Relaxed point defects in Al4BeB2O10 (P-1)

Each is one defect in a periodic cell, named by the atoms that it adds and removes. Nearby atoms may have rearranged, and its site needn't be the most stable one. Unless it was free, the lattice is the bulk crystal's, which may come from another functional.

One interstitial H atom (Al16B8Be4HO40, net moment 1 μB), relaxed in r2SCAN with the lattice free:
69
Lattice="3.3389 -7.2167 -0.0203 -8.847 -0.052 0.0382 -1.4274 -6.355 -8.3191" pbc="T T T"
O -3.01 -9.544 -8.144
O -5.844 -12.975 -7.954
Al 0.327 -12.569 -7.96
Al -6.448 -9.038 -7.896
O -3.05 -11.995 -7.663
O -0.676 -8.573 -7.559
Be -2.265 -8.222 -7.584
O -7.16 -7.34 -7.285
O -0.79 -11.024 -7.203
Al -4.109 -10.529 -7.035
O -4.586 -6.44 -6.858
O -7.565 -9.892 -6.785
B -0.16 -9.647 -6.731
B -9.472 -5.55 -6.521
O -5.055 -8.938 -6.445
O -2.056 -5.326 -6.332
O -2.819 -7.877 -6.107
Al -5.33 -4.927 -6.145
O -5.383 -11.521 -6.027
B -4.222 -7.628 -5.932
B -7.524 -7.105 -5.763
O -0.138 -6.659 -5.735
O -3.009 -10.733 -5.531
Al -6.296 -9.887 -5.412
O -0.663 -9.348 -5.255
O -6.678 -5.968 -5.19
O -7.259 -8.283 -5.001
Al -1.597 -7.549 -4.762
Be -2.659 -4.937 -4.791
O -4.335 -4.797 -4.661
O -4.558 -7.415 -4.54
Al -7.56 -4.503 -4.474
O -1.876 -3.552 -4.293
Al -1.805 -10.417 -4.158
O -5.017 -10.108 -3.997
Al 0.623 -9.149 -3.815
O -2.293 -6.142 -3.767
H -6.019 -8.335 -3.745
O -2.6 -8.817 -3.63
Be -4.297 -8.678 -3.493
Al -5.324 -6.05 -3.513
O 0.252 -5.354 -3.354
O -0.254 -7.672 -3.108
O -6.268 -4.296 -3.036
Al -0.626 -3.756 -2.881
O -3.927 -2.902 -2.76
O -6.817 -6.929 -2.53
B 0.56 -6.503 -2.548
B -2.677 -5.969 -2.369
O -4.091 -5.742 -2.19
O -1.565 -2.109 -2.236
Al -1.605 -8.701 -2.148
O -4.88 -8.283 -1.913
O -1.879 -4.678 -1.833
B 2.527 -8.06 -1.746
B -6.77 -3.985 -1.554
O 0.636 -3.749 -1.511
O -2.334 -7.175 -1.448
Al -2.824 -3.094 -1.244
O -6.141 -2.608 -1.091
O 0.207 -6.273 -1.021
Be -4.659 -5.405 -0.703
O -6.25 -5.055 -0.724
O -3.889 -1.632 -0.624
Al -0.489 -4.587 -0.393
Al -7.257 -1.046 -0.308
O -1.105 -0.641 -0.317
O -3.921 -4.082 -0.134
Al -1.083 -7.239 -0.004
